Relaxed crystal structures

Al2SiSe (I-42d), relaxed in HSE06:
{"group": "I-42d", "cell": {"a": 5.702, "c": 11.528}, "sites": [["Al", "8d", 0.2298, 0.25, 0.125], ["Si", "4a", 0, 0, 0], ["Se", "4b", 0, 0, 0.5]]}

Ga2SiSe (I-42d), relaxed in HSE06:
{"group": "I-42d", "cell": {"a": 5.698, "c": 11.51}, "sites": [["Ga", "8d", 0.2238, 0.25, 0.125], ["Si", "4a", 0, 0, 0], ["Se", "4b", 0, 0, 0.5]]}

Ga2GeSe (I-42d), relaxed in HSE06:
{"group": "I-42d", "cell": {"a": 5.753, "c": 11.612}, "sites": [["Ga", "8d", 0.2292, 0.25, 0.125], ["Ge", "4a", 0, 0, 0], ["Se", "4b", 0, 0, 0.5]]}

Al2GeSe (I-42d), relaxed in HSE06:
{"group": "I-42d", "cell": {"a": 5.73, "c": 11.587}, "sites": [["Al", "8d", 0.233, 0.25, 0.125], ["Ge", "4a", 0, 0, 0], ["Se", "4b", 0, 0, 0.5]]}
